Relaxed structures: Fm-3m Pd(100) on Cmc21 MoP2(010)

11 cells of Pd(100) on 5 of MoP2(010), with [01-3] along [10-1]; the film is strained by −1.5% and −4.3% in the plane and +4.3% along its normal. The learned potential PET-MAD placed the film on the substrate, for up to three pairs of terminations. DFT then relaxed up to 6 Å on each side of the interface, with the rest of the substrate held and the rest of the film rigid, and the same atoms of each slab alone.

The interface (Mo30P60Pd66), relaxed in r2SCAN+rVV10:
156
Lattice="3.1557 4.9901 0 -12.6227 4.9901 0 0 0 40.32" pbc="T T F"
P -7.896 3.589 6.517
P -4.74 3.589 6.517
P -1.584 3.589 6.517
P 1.571 3.589 6.517
P -7.896 8.579 6.517
P -4.737 1.905 7.919
P -1.581 1.905 7.919
Mo -9.47 4.972 7.869
Mo -6.314 4.972 7.869
Mo -3.158 4.972 7.869
Mo -0.003 4.972 7.869
P -11.048 6.895 7.919
P -7.892 6.895 7.919
P -4.737 6.895 7.919
Mo -9.47 9.962 7.869
P -11.048 4.399 9.602
P -7.893 4.399 9.602
P -4.737 4.399 9.602
P -1.581 4.399 9.602
P 1.574 4.399 9.602
Mo -3.16 2.489 9.833
Mo -0.005 2.489 9.833
Mo -9.472 7.479 9.833
Mo -6.316 7.479 9.833
Mo -3.16 7.479 9.833
P -1.584 1.008 11.038
P -11.051 5.998 11.038
P -7.896 5.998 11.038
P -4.74 5.998 11.038
P -1.584 5.998 11.038
P -6.311 3.476 12.13
P -3.156 3.476 12.13
P 0 3.476 12.13
P -9.467 8.466 12.13
P -6.311 8.466 12.13
Mo -11.045 4.99 13.329
Mo -7.889 4.99 13.329
Mo -4.734 4.99 13.329
Mo -1.578 4.99 13.329
Mo 1.578 4.99 13.329
P -3.156 1.903 13.599
P 0 1.903 13.599
P -9.467 6.893 13.599
P -6.311 6.893 13.599
P -3.156 6.893 13.599
P -9.467 4.398 15.148
P -6.311 4.398 15.148
P -3.156 4.398 15.148
P 0 4.398 15.148
P -9.467 9.388 15.148
Mo -4.734 2.495 15.418
Mo -1.578 2.495 15.418
Mo 1.578 2.495 15.418
Mo -7.889 7.485 15.418
Mo -4.734 7.485 15.418
P 0 0.981 16.617
P -9.467 5.971 16.617
P -6.311 5.971 16.617
P -3.156 5.971 16.617
P 0 5.971 16.617
P -7.892 3.506 17.717
P -4.742 3.506 17.704
P -1.582 3.502 17.701
P 1.58 3.513 17.7
P -7.887 8.491 17.711
Mo -0.005 0.01 18.928
Mo -9.463 4.994 18.944
Mo -3.162 4.99 18.916
Mo -0.001 4.995 18.934
Mo -6.323 4.992 18.956
P -4.732 1.906 19.14
P -1.592 1.907 19.144
P -11.045 6.897 19.121
P -4.749 6.892 19.143
P -7.887 6.902 19.166
P -1.591 4.355 20.737
P -7.873 9.324 20.73
P -4.723 4.316 20.752
P 1.55 4.392 20.806
Mo -3.173 2.464 20.921
Mo -0.008 2.499 20.879
P -7.928 4.392 20.867
Mo -9.503 7.504 20.894
Mo -6.308 7.466 20.938
Mo -3.174 7.475 20.887
P -11.122 6.02 22.021
P -4.682 5.992 22.127
P -1.674 6.026 22.096
P -1.472 1.112 22.306
P -7.957 6.252 22.326
Pd -4.685 3.788 23.231
Pd 1.428 3.941 23.251
Pd -8.359 4.268 23.381
Pd -7.693 8.329 23.51
Pd -3.261 1.391 23.721
Pd -0.952 2.853 23.717
Pd -9.786 6.63 23.735
Pd -3.674 7.22 23.747
Pd -6.216 6.026 23.782
Pd 0.325 0.536 23.856
Pd -2.43 4.943 23.894
Pd -6.553 4.095 25.706
Pd -5.7 7.805 25.734
Pd -9.442 8.609 25.736
Pd -1.426 0.919 25.808
Pd 0.918 2.344 25.75
Pd -2.838 3.193 25.814
Pd -0.511 4.55 25.799
Pd -10.314 4.977 25.769
Pd -4.311 5.462 25.791
Pd -7.998 6.358 25.779
Pd -1.935 6.861 25.804
Pd -3.266 1.385 27.842
Pd -0.965 2.743 27.819
Pd -4.715 3.661 27.813
Pd 1.341 4.1 27.817
Pd -8.423 4.564 27.806
Pd -2.408 5.023 27.815
Pd -12.152 5.469 27.797
Pd -6.138 5.933 27.802
Pd -9.869 6.821 27.806
Pd -3.852 7.29 27.794
Pd -7.577 8.185 27.802
Pd -1.402 0.932 29.844
Pd 0.893 2.293 29.844
Pd -2.837 3.2 29.844
Pd -6.566 4.108 29.844
Pd -0.542 4.561 29.844
Pd -10.296 5.015 29.844
Pd -4.271 5.469 29.844
Pd -8.001 6.376 29.844
Pd -1.976 6.83 29.844
Pd -5.705 7.737 29.844
Pd -9.435 8.644 29.844
Pd -3.272 1.381 31.866
Pd -0.977 2.741 31.866
Pd -4.706 3.649 31.866
Pd 1.318 4.103 31.866
Pd -8.435 4.556 31.866
Pd -2.411 5.01 31.866
Pd -12.165 5.463 31.866
Pd -6.141 5.917 31.866
Pd -9.87 6.824 31.866
Pd -3.846 7.278 31.866
Pd -7.575 8.185 31.866
Pd -1.408 0.927 33.88
Pd 0.887 2.288 33.88
Pd -2.843 3.196 33.88
Pd -6.572 4.103 33.88
Pd -0.548 4.557 33.88
Pd -10.302 5.01 33.88
Pd -4.277 5.464 33.88
Pd -8.007 6.371 33.88
Pd -1.982 6.825 33.88
Pd -5.712 7.732 33.88
Pd -9.441 8.639 33.88

The strained slab of Fm-3m Pd(100) alone (Pd66), relaxed in r2SCAN+rVV10:
66
Lattice="3.1557 4.9901 0 -12.6227 4.9901 0 0 0 24" pbc="T T F"
Pd -3.288 1.37 6.946
Pd -0.994 2.732 6.947
Pd -4.723 3.639 6.947
Pd 1.302 4.092 6.947
Pd -8.451 4.546 6.948
Pd -2.428 5 6.945
Pd -12.183 5.455 6.946
Pd -6.157 5.908 6.947
Pd -9.886 6.814 6.947
Pd -3.862 7.268 6.946
Pd -7.592 8.177 6.948
Pd -1.424 0.917 8.954
Pd 0.872 2.277 8.954
Pd -2.858 3.186 8.954
Pd -6.587 4.092 8.955
Pd -0.563 4.546 8.954
Pd -10.317 5 8.954
Pd -4.292 5.454 8.954
Pd -8.021 6.361 8.955
Pd -1.997 6.813 8.954
Pd -5.726 7.721 8.954
Pd -9.456 8.629 8.954
Pd -3.288 1.37 10.977
Pd -0.993 2.731 10.976
Pd -4.722 3.639 10.976
Pd 1.302 4.092 10.976
Pd -8.451 4.545 10.976
Pd -2.427 4.999 10.977
Pd -12.182 5.453 10.977
Pd -6.157 5.907 10.977
Pd -9.886 6.814 10.977
Pd -3.861 7.267 10.977
Pd -7.592 8.176 10.976
Pd -1.423 0.916 13.006
Pd 0.872 2.277 13.006
Pd -2.858 3.184 13.006
Pd -6.587 4.092 13.006
Pd -0.563 4.545 13.006
Pd -10.317 4.999 13.006
Pd -4.292 5.452 13.006
Pd -8.022 6.36 13.006
Pd -1.997 6.813 13.006
Pd -5.727 7.721 13.006
Pd -9.456 8.628 13.006
Pd -3.293 1.364 15.028
Pd -0.998 2.725 15.028
Pd -4.727 3.633 15.028
Pd 1.297 4.086 15.028
Pd -8.457 4.54 15.028
Pd -2.432 4.994 15.028
Pd -12.186 5.447 15.028
Pd -6.162 5.901 15.028
Pd -9.891 6.808 15.028
Pd -3.867 7.262 15.028
Pd -7.596 8.169 15.028
Pd -1.43 0.911 17.042
Pd 0.866 2.272 17.042
Pd -2.864 3.179 17.042
Pd -6.593 4.087 17.042
Pd -0.569 4.54 17.042
Pd -10.323 4.994 17.042
Pd -4.298 5.448 17.042
Pd -8.028 6.355 17.042
Pd -2.003 6.809 17.042
Pd -5.733 7.716 17.042
Pd -9.462 8.623 17.042
